Relaxed structures: Si0.40625Ge0.59375/Si0.75Ge0.25 on Si0.75Ge0.25(001)

Each layer is strained to the substrate's lattice, and an alloy is one quasirandom cell.

A superlattice of the two layers (Ge40Si56), relaxed in r2SCAN:
96
Lattice="7.7584 0 0 0 7.7584 0 0 0 33.2392" pbc="T T T"
Si 3.879 3.872 0.636
Si 3.851 0.005 0.664
Ge 0 3.902 0.668
Si 0.029 7.736 0.692
Si 1.948 7.757 2.037
Ge 5.813 0.015 2.052
Ge 1.974 3.881 2.062
Ge 5.783 3.862 2.077
Ge 1.944 1.903 3.459
Si 5.814 1.932 3.47
Ge 5.786 5.824 3.511
Ge 1.975 5.856 3.474
Ge 3.905 1.927 4.881
Ge 7.732 1.93 4.882
Ge 0.014 5.826 4.906
Si 3.866 5.831 4.909
Ge 0.027 3.873 6.335
Ge 3.853 3.899 6.296
Ge 3.883 7.737 6.326
Ge 7.755 0.004 6.364
Si 1.957 0.025 7.728
Si 1.954 3.853 7.733
Ge 5.807 3.909 7.741
Si 5.802 7.73 7.735
Si 1.976 1.935 9.094
Ge 5.784 1.906 9.122
Ge 1.971 5.822 9.097
Si 5.788 5.852 9.127
Ge 0.036 1.906 10.493
Si 3.847 1.932 10.515
Si 3.9 5.827 10.519
Ge 7.736 5.854 10.498
Si 3.883 3.877 11.847
Si 0.024 0 11.921
Si 3.856 0.003 11.873
Ge 7.753 3.88 11.897
Ge 5.807 0.028 13.275
Ge 1.979 3.892 13.274
Ge 5.777 3.851 13.301
Si 1.952 7.748 13.25
Ge 1.948 1.905 14.658
Si 5.808 1.933 14.704
Ge 5.784 5.825 14.719
Ge 1.975 5.857 14.698
Ge 3.89 1.926 16.111
Ge 7.746 1.93 16.096
Ge 0.006 5.829 16.127
Si 3.872 5.834 16.132
Si 7.757 0.008 17.525
Si 0.03 3.872 17.487
Si 3.847 3.901 17.463
Si 3.878 7.737 17.503
Ge 5.811 3.864 18.826
Si 5.806 0.014 18.85
Si 1.947 3.881 18.852
Si 1.95 7.757 18.857
Si 1.971 1.939 20.194
Si 5.784 1.922 20.21
Si 1.944 5.82 20.216
Ge 5.814 5.838 20.251
Ge 0.001 1.933 21.551
Si 3.875 1.957 21.58
Si 0.033 5.826 21.588
Si 3.845 5.801 21.609
Ge 3.876 0.007 22.982
Ge 0.026 3.896 22.974
Si 3.854 3.872 22.954
Ge 0.003 7.742 23.002
Si 1.944 0.025 24.375
Si 1.968 3.854 24.352
Ge 5.788 3.883 24.37
Si 5.814 7.756 24.392
Si 1.944 1.94 25.723
Si 5.816 1.92 25.749
Ge 1.947 5.818 25.728
Si 5.812 5.839 25.756
Si 0.011 1.938 27.081
Si 3.869 1.935 27.086
Si 3.896 5.825 27.114
Si 7.742 5.821 27.108
Si 3.873 0.005 28.448
Si 0.023 3.873 28.433
Si 3.857 3.876 28.43
Si 0.006 0.008 28.452
Si 5.812 0.025 29.783
Si 1.943 3.884 29.805
Ge 5.817 3.851 29.798
Si 1.946 7.754 29.806
Si 1.966 1.936 31.142
Si 5.792 1.905 31.177
Si 1.943 5.821 31.171
Ge 5.817 5.854 31.19
Ge 0.01 1.905 32.52
Si 3.869 1.931 32.532
Si 0.028 5.85 32.541
Si 3.853 5.825 32.558
